Relaxed structures: P63/mmc SrAgP(0001) on Fd-3m Si(111)

6 cells of SrAgP(0001) on 8 of Si(111), with [01-10] along [10-1]; the film is strained by +0.9% and +0.9% in the plane and −0.7% along its normal. The learned potential PET-MAD placed the film on the substrate, for up to three pairs of terminations. DFT then relaxed up to 6 Å on each side of the interface, with the rest of the substrate held and the rest of the film rigid, and the same atoms of each slab alone.

The interface (36 Ag, 8 H, 36 P, 128 Si and 36 Sr atoms), relaxed in r2SCAN+rVV10:
244
Lattice="7.6806 0 0 0 13.3032 0 0 0 64" pbc="T T F"
H 0.012 0.006 6.876
H 3.852 0.006 6.876
H 1.932 3.332 6.876
H 5.772 3.332 6.876
H 0.012 6.657 6.876
H 3.852 6.657 6.876
H 1.932 9.983 6.876
H 5.772 9.983 6.876
Si 0.009 0.004 8.37
Si 3.849 0.004 8.37
Si 1.929 3.33 8.37
Si 5.769 3.33 8.37
Si 0.009 6.655 8.37
Si 3.849 6.655 8.37
Si 1.929 9.981 8.37
Si 5.769 9.981 8.37
Si 1.928 1.111 9.126
Si 5.768 1.111 9.126
Si 0.008 4.437 9.126
Si 3.848 4.437 9.126
Si 1.928 7.763 9.126
Si 5.768 7.763 9.126
Si 0.008 11.088 9.126
Si 3.848 11.088 9.126
Si 1.929 1.112 11.475
Si 5.77 1.112 11.475
Si 0.009 4.438 11.475
Si 3.85 4.438 11.475
Si 1.929 7.764 11.475
Si 5.77 7.764 11.475
Si 0.009 11.09 11.475
Si 3.85 11.09 11.475
Si 0.01 2.22 12.255
Si 3.85 2.22 12.255
Si 1.93 5.546 12.255
Si 5.77 5.546 12.255
Si 0.01 8.872 12.255
Si 3.85 8.872 12.255
Si 1.93 12.198 12.255
Si 5.77 12.198 12.255
Si 0 2.217 14.602
Si 3.84 2.217 14.602
Si 1.92 5.543 14.602
Si 5.76 5.543 14.602
Si 0 8.869 14.602
Si 3.84 8.869 14.602
Si 1.92 12.195 14.602
Si 5.76 12.195 14.602
Si 0 0 15.386
Si 3.84 0 15.386
Si 1.92 3.326 15.386
Si 5.76 3.326 15.386
Si 0 6.652 15.386
Si 3.84 6.652 15.386
Si 1.92 9.977 15.386
Si 5.76 9.977 15.386
Si 0 0 17.737
Si 3.84 0 17.737
Si 1.92 3.326 17.737
Si 5.76 3.326 17.737
Si 0 6.652 17.737
Si 3.84 6.652 17.737
Si 1.92 9.977 17.737
Si 5.76 9.977 17.737
Si 1.92 1.109 18.521
Si 5.76 1.109 18.521
Si 0 4.434 18.521
Si 3.84 4.434 18.521
Si 1.92 7.76 18.521
Si 5.76 7.76 18.521
Si 0 11.086 18.521
Si 3.84 11.086 18.521
Si 1.92 1.109 20.873
Si 5.76 1.109 20.873
Si 0 4.434 20.873
Si 3.84 4.434 20.873
Si 1.92 7.76 20.873
Si 5.76 7.76 20.873
Si 0 11.086 20.873
Si 3.84 11.086 20.873
Si 0 2.217 21.657
Si 3.84 2.217 21.657
Si 1.92 5.543 21.657
Si 5.76 5.543 21.657
Si 0 8.869 21.657
Si 3.84 8.869 21.657
Si 1.92 12.195 21.657
Si 5.76 12.195 21.657
Si 0 2.217 24.008
Si 3.84 2.217 24.008
Si 1.92 5.543 24.008
Si 5.76 5.543 24.008
Si 0 8.869 24.008
Si 3.84 8.869 24.008
Si 1.92 12.195 24.008
Si 5.76 12.195 24.008
Si 0 0 24.792
Si 3.84 0 24.792
Si 1.92 3.326 24.792
Si 5.76 3.326 24.792
Si 0 6.652 24.792
Si 3.84 6.652 24.792
Si 1.92 9.977 24.792
Si 5.76 9.977 24.792
Si 3.815 0.045 27.131
Si 1.857 3.308 27.141
Si 5.748 3.365 27.144
Si 5.715 9.994 27.143
Si 0.025 13.259 27.134
Si 3.828 6.601 27.162
Si 0.048 6.681 27.157
Si 1.895 9.938 27.157
Si 5.799 1.12 27.803
Si 5.757 7.76 27.841
Si 3.775 11.135 27.876
Si 1.887 1.108 27.986
Si 3.767 4.366 27.964
Si 7.664 4.479 27.957
Si 7.653 11.045 27.963
Si 1.98 7.75 28.055
Si 5.904 1.157 30.119
Si 5.794 7.801 30.159
Si 3.642 11.21 30.213
Si 3.682 4.33 30.338
Si 0.005 4.529 30.319
Si 1.863 1.038 30.367
Si 0.024 10.982 30.364
Si 2.031 7.693 30.478
Si 5.725 12.196 30.654
Si 5.593 5.554 30.899
Si 3.914 1.996 31.026
Si 3.977 9.056 31.043
Si 0.035 2.32 31.157
Si 0.062 8.759 31.184
Si 1.776 12.2 31.38
Si 1.88 5.491 31.451
Ag 6.086 3.291 32.796
Ag 6.23 7.807 32.916
P 4.493 1.234 33.141
P 5.09 5.592 33.117
P 4.59 9.828 33.144
Ag 5.525 12.206 33.09
Sr 3.085 7.553 34.126
Sr 3.195 3.562 34.268
Sr 7.305 1.153 34.497
Sr 7.334 10.014 34.523
Sr 2.993 12.195 34.488
Sr 7.484 5.495 34.635
P 5.862 12.208 36.173
Ag 4.608 1.181 36.299
Ag 4.608 9.901 36.273
Ag 4.718 5.585 36.397
P 2.162 5.562 36.54
Ag 0.841 7.782 36.539
P 2.062 9.997 36.544
P 2.059 1.114 36.554
Ag 0.847 3.32 36.575
P 5.963 3.338 36.603
P 5.982 7.78 36.649
Ag 0.718 12.218 36.577
Sr 7.214 1.123 38.542
Sr 3.373 3.341 38.542
Sr 7.214 5.558 38.542
Sr 3.373 7.775 38.542
Sr 7.214 9.992 38.542
Sr 3.373 12.21 38.542
Ag 2.093 1.123 40.589
P 4.654 1.123 40.589
P 0.813 3.341 40.589
Ag 5.934 3.341 40.589
Ag 2.093 5.558 40.589
P 4.654 5.558 40.589
P 0.813 7.775 40.589
Ag 5.934 7.775 40.589
Ag 2.093 9.992 40.589
P 4.654 9.992 40.589
P 0.813 12.21 40.589
Ag 5.934 12.21 40.589
Sr 7.214 1.123 42.637
Sr 3.373 3.341 42.637
Sr 7.214 5.558 42.637
Sr 3.373 7.775 42.637
Sr 7.214 9.992 42.637
Sr 3.373 12.21 42.637
P 2.093 1.123 44.684
Ag 4.654 1.123 44.684
Ag 0.813 3.341 44.684
P 5.934 3.341 44.684
P 2.093 5.558 44.684
Ag 4.654 5.558 44.684
Ag 0.813 7.775 44.684
P 5.934 7.775 44.684
P 2.093 9.992 44.684
Ag 4.654 9.992 44.684
Ag 0.813 12.21 44.684
P 5.934 12.21 44.684
Sr 7.214 1.123 46.732
Sr 3.373 3.341 46.732
Sr 7.214 5.558 46.732
Sr 3.373 7.775 46.732
Sr 7.214 9.992 46.732
Sr 3.373 12.21 46.732
Ag 2.093 1.123 48.779
P 4.654 1.123 48.779
P 0.813 3.341 48.779
Ag 5.934 3.341 48.779
Ag 2.093 5.558 48.779
P 4.654 5.558 48.779
P 0.813 7.775 48.779
Ag 5.934 7.775 48.779
Ag 2.093 9.992 48.779
P 4.654 9.992 48.779
P 0.813 12.21 48.779
Ag 5.934 12.21 48.779
Sr 7.214 1.123 50.827
Sr 3.373 3.341 50.827
Sr 7.214 5.558 50.827
Sr 3.373 7.775 50.827
Sr 7.214 9.992 50.827
Sr 3.373 12.21 50.827
P 2.109 1.125 52.796
P 2.109 5.559 52.796
P 2.109 9.993 52.796
Ag 4.672 1.124 52.932
Ag 0.783 3.339 52.861
P 5.912 3.342 52.904
Ag 4.672 5.558 52.932
Ag 0.783 7.774 52.861
P 5.912 7.776 52.904
Ag 4.672 9.992 52.932
Ag 0.783 12.208 52.861
P 5.912 12.21 52.904
Sr 3.26 3.338 54.847
Sr 3.26 7.772 54.847
Sr 3.26 12.207 54.847
Sr 7.333 1.123 54.946
Sr 7.333 5.557 54.946
Sr 7.333 9.992 54.946
P 0.893 3.348 56.606
P 0.893 7.782 56.606
P 0.893 12.217 56.606
Ag 1.628 1.129 57.234
Ag 1.628 5.564 57.234
Ag 1.628 9.998 57.234

The strained slab of P63/mmc SrAgP(0001) alone (36 Ag, 36 P and 36 Sr atoms), relaxed in r2SCAN+rVV10:
108
Lattice="7.6806 0 0 0 13.3032 0 0 0 38.4" pbc="T T F"
Ag 5.441 3.334 6.674
Ag 5.443 7.769 6.674
Ag 5.442 12.203 6.675
P 4.72 1.117 7.271
P 4.721 5.552 7.27
P 4.72 9.986 7.271
Sr 3.462 3.333 8.936
Sr 3.462 7.767 8.935
Sr 3.462 12.201 8.936
Sr 7.047 1.115 9.006
Sr 7.047 5.549 9.006
Sr 7.047 9.983 9.006
P 2.025 1.115 10.94
P 2.024 5.549 10.939
P 2.024 9.984 10.94
Ag 4.591 1.115 10.972
Ag 0.796 3.332 10.959
Ag 4.591 5.55 10.973
Ag 0.796 7.766 10.959
Ag 4.591 9.984 10.972
Ag 0.796 12.201 10.959
P 5.912 3.332 11.096
P 5.912 7.766 11.096
P 5.912 12.201 11.096
Sr 7.177 1.115 13.057
Sr 3.337 3.332 13.057
Sr 7.177 5.549 13.057
Sr 3.337 7.766 13.057
Sr 7.177 9.983 13.057
Sr 3.337 12.2 13.057
Ag 2.057 1.115 15.104
P 4.617 1.115 15.104
P 0.776 3.332 15.104
Ag 5.897 3.332 15.104
Ag 2.057 5.549 15.104
P 4.617 5.549 15.104
P 0.776 7.766 15.104
Ag 5.897 7.766 15.104
Ag 2.057 9.983 15.104
P 4.617 9.983 15.104
P 0.776 12.2 15.104
Ag 5.897 12.2 15.104
Sr 7.177 1.115 17.152
Sr 3.337 3.332 17.152
Sr 7.177 5.549 17.152
Sr 3.337 7.766 17.152
Sr 7.177 9.983 17.152
Sr 3.337 12.2 17.152
P 2.057 1.115 19.199
Ag 4.617 1.115 19.199
Ag 0.776 3.332 19.199
P 5.897 3.332 19.199
P 2.057 5.549 19.199
Ag 4.617 5.549 19.199
Ag 0.776 7.766 19.199
P 5.897 7.766 19.199
P 2.057 9.983 19.199
Ag 4.617 9.983 19.199
Ag 0.776 12.2 19.199
P 5.897 12.2 19.199
Sr 7.177 1.115 21.247
Sr 3.337 3.332 21.247
Sr 7.177 5.549 21.247
Sr 3.337 7.766 21.247
Sr 7.177 9.983 21.247
Sr 3.337 12.2 21.247
Ag 2.057 1.115 23.294
P 4.617 1.115 23.294
P 0.776 3.332 23.294
Ag 5.897 3.332 23.294
Ag 2.057 5.549 23.294
P 4.617 5.549 23.294
P 0.776 7.766 23.294
Ag 5.897 7.766 23.294
Ag 2.057 9.983 23.294
P 4.617 9.983 23.294
P 0.776 12.2 23.294
Ag 5.897 12.2 23.294
Sr 7.177 1.115 25.342
Sr 3.337 3.332 25.342
Sr 7.177 5.549 25.342
Sr 3.337 7.766 25.342
Sr 7.177 9.983 25.342
Sr 3.337 12.2 25.342
P 2.072 1.116 27.311
P 2.072 5.55 27.311
P 2.072 9.984 27.311
Ag 4.635 1.115 27.447
Ag 0.746 3.33 27.376
P 5.875 3.333 27.419
Ag 4.635 5.549 27.447
Ag 0.746 7.765 27.376
P 5.875 7.767 27.419
Ag 4.635 9.983 27.447
Ag 0.746 12.199 27.376
P 5.875 12.201 27.419
Sr 3.223 3.329 29.362
Sr 3.223 7.763 29.362
Sr 3.223 12.198 29.362
Sr 7.296 1.114 29.46
Sr 7.296 5.548 29.46
Sr 7.296 9.983 29.46
P 0.856 3.339 31.121
P 0.856 7.773 31.121
P 0.856 12.208 31.121
Ag 1.591 1.121 31.749
Ag 1.591 5.555 31.749
Ag 1.591 9.989 31.749

The interface (36 Ag, 8 H, 36 P, 128 Si and 36 Sr atoms), relaxed in r2SCAN+rVV10:
244
Lattice="7.6806 0 0 0 13.3032 0 0 0 64" pbc="T T F"
H 0.012 0.006 6.576
H 3.852 0.006 6.576
H 1.932 3.332 6.576
H 5.772 3.332 6.576
H 0.012 6.657 6.576
H 3.852 6.657 6.576
H 1.932 9.983 6.576
H 5.772 9.983 6.576
Si 0.009 0.004 8.069
Si 3.849 0.004 8.069
Si 1.929 3.33 8.069
Si 5.769 3.33 8.069
Si 0.009 6.655 8.069
Si 3.849 6.655 8.069
Si 1.929 9.981 8.069
Si 5.769 9.981 8.069
Si 1.928 1.111 8.826
Si 5.768 1.111 8.826
Si 0.008 4.437 8.826
Si 3.848 4.437 8.826
Si 1.928 7.763 8.826
Si 5.768 7.763 8.826
Si 0.008 11.088 8.826
Si 3.848 11.088 8.826
Si 1.929 1.112 11.175
Si 5.77 1.112 11.175
Si 0.009 4.438 11.175
Si 3.85 4.438 11.175
Si 1.929 7.764 11.175
Si 5.77 7.764 11.175
Si 0.009 11.09 11.175
Si 3.85 11.09 11.175
Si 0.01 2.22 11.954
Si 3.85 2.22 11.954
Si 1.93 5.546 11.954
Si 5.77 5.546 11.954
Si 0.01 8.872 11.954
Si 3.85 8.872 11.954
Si 1.93 12.198 11.954
Si 5.77 12.198 11.954
Si 0 2.217 14.301
Si 3.84 2.217 14.301
Si 1.92 5.543 14.301
Si 5.76 5.543 14.301
Si 0 8.869 14.301
Si 3.84 8.869 14.301
Si 1.92 12.195 14.301
Si 5.76 12.195 14.301
Si 0 0 15.085
Si 3.84 0 15.085
Si 1.92 3.326 15.085
Si 5.76 3.326 15.085
Si 0 6.652 15.085
Si 3.84 6.652 15.085
Si 1.92 9.977 15.085
Si 5.76 9.977 15.085
Si 0 0 17.436
Si 3.84 0 17.436
Si 1.92 3.326 17.436
Si 5.76 3.326 17.436
Si 0 6.652 17.436
Si 3.84 6.652 17.436
Si 1.92 9.977 17.436
Si 5.76 9.977 17.436
Si 1.92 1.109 18.22
Si 5.76 1.109 18.22
Si 0 4.434 18.22
Si 3.84 4.434 18.22
Si 1.92 7.76 18.22
Si 5.76 7.76 18.22
Si 0 11.086 18.22
Si 3.84 11.086 18.22
Si 1.92 1.109 20.572
Si 5.76 1.109 20.572
Si 0 4.434 20.572
Si 3.84 4.434 20.572
Si 1.92 7.76 20.572
Si 5.76 7.76 20.572
Si 0 11.086 20.572
Si 3.84 11.086 20.572
Si 0 2.217 21.356
Si 3.84 2.217 21.356
Si 1.92 5.543 21.356
Si 5.76 5.543 21.356
Si 0 8.869 21.356
Si 3.84 8.869 21.356
Si 1.92 12.195 21.356
Si 5.76 12.195 21.356
Si 0 2.217 23.708
Si 3.84 2.217 23.708
Si 1.92 5.543 23.708
Si 5.76 5.543 23.708
Si 0 8.869 23.708
Si 3.84 8.869 23.708
Si 1.92 12.195 23.708
Si 5.76 12.195 23.708
Si 0 0 24.492
Si 3.84 0 24.492
Si 1.92 3.326 24.492
Si 5.76 3.326 24.492
Si 0 6.652 24.492
Si 3.84 6.652 24.492
Si 1.92 9.977 24.492
Si 5.76 9.977 24.492
Si 0.008 0.006 26.848
Si 1.922 3.322 26.847
Si 5.759 9.967 26.843
Si 3.85 13.275 26.848
Si 5.748 3.304 26.858
Si 3.84 6.646 26.853
Si 7.671 6.641 26.853
Si 1.924 9.971 26.859
Si 1.951 1.108 27.619
Si 5.748 1.088 27.632
Si 3.84 4.433 27.64
Si 7.666 4.424 27.613
Si 1.92 7.75 27.623
Si 7.677 11.092 27.592
Si 5.751 7.754 27.652
Si 3.849 11.061 27.654
Si 7.603 11.138 29.921
Si 5.757 0.991 29.995
Si 1.844 1.112 30.011
Si 0.074 4.351 29.972
Si 3.752 4.501 30.042
Si 1.807 7.715 29.989
Si 5.86 7.805 30.072
Si 3.945 11.106 30.055
Si 3.829 2.215 30.409
Si 5.804 5.519 30.436
Si 3.813 8.827 30.397
Si 1.938 12.168 30.507
Si 7.594 2.15 30.803
Si 0.029 9.009 30.863
Si 1.857 5.548 30.982
Si 5.79 12.183 31.048
Sr 0.493 12.015 33.273
Sr 0.967 3.368 33.37
Sr 0.867 7.527 33.411
Ag 5.735 3.187 35.056
Ag 5.71 7.64 35.089
Ag 5.615 12.086 35.051
Ag 1.974 0.97 35.265
P 7.111 0.991 35.284
P 7.112 5.416 35.273
P 7.091 9.845 35.32
Ag 1.966 9.869 35.299
Ag 2.032 5.426 35.45
P 3.248 3.181 35.502
P 3.23 7.664 35.505
P 3.163 12.069 35.466
Sr 4.556 0.974 37.282
Sr 4.597 5.416 37.302
Sr 4.554 9.874 37.288
Sr 0.623 12.079 37.341
Sr 0.642 3.173 37.358
Sr 0.639 7.663 37.373
P 1.954 0.988 39.417
Ag 7.075 0.988 39.417
Ag 3.234 3.205 39.417
P 5.795 3.205 39.417
P 1.954 5.422 39.417
Ag 7.075 5.422 39.417
Ag 3.234 7.639 39.417
P 5.795 7.639 39.417
P 1.954 9.856 39.417
Ag 7.075 9.856 39.417
Ag 3.234 12.074 39.417
P 5.795 12.074 39.417
Sr 4.514 0.988 41.465
Sr 0.674 3.205 41.465
Sr 4.514 5.422 41.465
Sr 0.674 7.639 41.465
Sr 4.514 9.856 41.465
Sr 0.674 12.074 41.465
Ag 1.954 0.988 43.512
P 7.075 0.988 43.512
P 3.234 3.205 43.512
Ag 5.795 3.205 43.512
Ag 1.954 5.422 43.512
P 7.075 5.422 43.512
P 3.234 7.639 43.512
Ag 5.795 7.639 43.512
Ag 1.954 9.856 43.512
P 7.075 9.856 43.512
P 3.234 12.074 43.512
Ag 5.795 12.074 43.512
Sr 4.514 0.988 45.559
Sr 0.674 3.205 45.559
Sr 4.514 5.422 45.559
Sr 0.674 7.639 45.559
Sr 4.514 9.856 45.559
Sr 0.674 12.074 45.559
P 1.954 0.988 47.607
Ag 7.075 0.988 47.607
Ag 3.234 3.205 47.607
P 5.795 3.205 47.607
P 1.954 5.422 47.607
Ag 7.075 5.422 47.607
Ag 3.234 7.639 47.607
P 5.795 7.639 47.607
P 1.954 9.856 47.607
Ag 7.075 9.856 47.607
Ag 3.234 12.074 47.607
P 5.795 12.074 47.607
Sr 4.514 0.988 49.654
Sr 0.674 3.205 49.654
Sr 4.514 5.422 49.654
Sr 0.674 7.639 49.654
Sr 4.514 9.856 49.654
Sr 0.674 12.074 49.654
Ag 1.954 0.988 51.702
P 7.075 0.988 51.702
P 3.234 3.205 51.702
Ag 5.795 3.205 51.702
Ag 1.954 5.422 51.702
P 7.075 5.422 51.702
P 3.234 7.639 51.702
Ag 5.795 7.639 51.702
Ag 1.954 9.856 51.702
P 7.075 9.856 51.702
P 3.234 12.074 51.702
Ag 5.795 12.074 51.702
Sr 4.551 0.987 53.709
Sr 4.551 5.421 53.709
Sr 4.551 9.856 53.709
Sr 0.623 3.204 53.782
Sr 0.623 7.639 53.782
Sr 0.623 12.073 53.782
P 1.998 0.99 55.568
P 1.998 5.425 55.568
P 1.998 9.859 55.568
Ag 3.136 3.206 55.699
Ag 3.136 7.641 55.699
Ag 3.136 12.075 55.699
P 5.789 3.206 55.928
P 5.789 7.641 55.928
P 5.789 12.075 55.928
Ag 7.219 0.985 55.994
Ag 7.219 5.42 55.994
Ag 7.219 9.854 55.994
Sr 4.413 0.992 57.428
Sr 4.413 5.427 57.428
Sr 4.413 9.861 57.428

The strained slab of P63/mmc SrAgP(0001) alone (36 Ag, 36 P and 36 Sr atoms), relaxed in r2SCAN+rVV10:
108
Lattice="7.6806 0 0 0 13.3032 0 0 0 38.4" pbc="T T F"
Sr 0.804 3.218 7.331
Sr 0.804 7.653 7.331
Sr 0.804 12.087 7.331
P 7.119 1.001 8.792
Ag 5.689 3.217 8.77
P 7.119 5.435 8.792
Ag 5.689 7.651 8.77
P 7.119 9.87 8.792
Ag 5.689 12.086 8.77
Ag 2.087 1.001 9.06
P 3.22 3.218 9.14
Ag 2.087 5.436 9.06
P 3.22 7.653 9.14
Ag 2.087 9.87 9.06
P 3.22 12.087 9.14
Sr 4.596 1 10.969
Sr 4.596 5.435 10.969
Sr 4.596 9.869 10.969
Sr 0.678 3.218 11.061
Sr 0.678 7.652 11.061
Sr 0.678 12.086 11.061
P 1.99 1 13.058
Ag 7.11 1 13.058
Ag 3.27 3.217 13.058
P 5.83 3.217 13.058
P 1.99 5.434 13.058
Ag 7.11 5.434 13.058
Ag 3.27 7.651 13.058
P 5.83 7.651 13.058
P 1.99 9.869 13.058
Ag 7.11 9.869 13.058
Ag 3.27 12.086 13.058
P 5.83 12.086 13.058
Sr 4.55 1 15.105
Sr 0.71 3.217 15.105
Sr 4.55 5.434 15.105
Sr 0.71 7.651 15.105
Sr 4.55 9.869 15.105
Sr 0.71 12.086 15.105
Ag 1.99 1 17.153
P 7.11 1 17.153
P 3.27 3.217 17.153
Ag 5.83 3.217 17.153
Ag 1.99 5.434 17.153
P 7.11 5.434 17.153
P 3.27 7.651 17.153
Ag 5.83 7.651 17.153
Ag 1.99 9.869 17.153
P 7.11 9.869 17.153
P 3.27 12.086 17.153
Ag 5.83 12.086 17.153
Sr 4.55 1 19.2
Sr 0.71 3.217 19.2
Sr 4.55 5.434 19.2
Sr 0.71 7.651 19.2
Sr 4.55 9.869 19.2
Sr 0.71 12.086 19.2
P 1.99 1 21.248
Ag 7.11 1 21.248
Ag 3.27 3.217 21.248
P 5.83 3.217 21.248
P 1.99 5.434 21.248
Ag 7.11 5.434 21.248
Ag 3.27 7.651 21.248
P 5.83 7.651 21.248
P 1.99 9.869 21.248
Ag 7.11 9.869 21.248
Ag 3.27 12.086 21.248
P 5.83 12.086 21.248
Sr 4.55 1 23.295
Sr 0.71 3.217 23.295
Sr 4.55 5.434 23.295
Sr 0.71 7.651 23.295
Sr 4.55 9.869 23.295
Sr 0.71 12.086 23.295
Ag 1.99 1 25.343
P 7.11 1 25.343
P 3.27 3.217 25.343
Ag 5.83 3.217 25.343
Ag 1.99 5.434 25.343
P 7.11 5.434 25.343
P 3.27 7.651 25.343
Ag 5.83 7.651 25.343
Ag 1.99 9.869 25.343
P 7.11 9.869 25.343
P 3.27 12.086 25.343
Ag 5.83 12.086 25.343
Sr 4.586 0.999 27.349
Sr 4.586 5.434 27.349
Sr 4.586 9.868 27.349
Sr 0.658 3.216 27.422
Sr 0.658 7.651 27.422
Sr 0.658 12.085 27.422
P 2.033 1.003 29.209
P 2.033 5.437 29.209
P 2.033 9.871 29.209
Ag 3.171 3.219 29.339
Ag 3.171 7.653 29.339
Ag 3.171 12.087 29.339
Ag 7.255 0.997 29.635
P 5.824 3.219 29.568
Ag 7.255 5.432 29.635
P 5.824 7.653 29.568
Ag 7.255 9.866 29.635
P 5.824 12.087 29.568
Sr 4.448 1.005 31.069
Sr 4.448 5.439 31.069
Sr 4.448 9.873 31.069
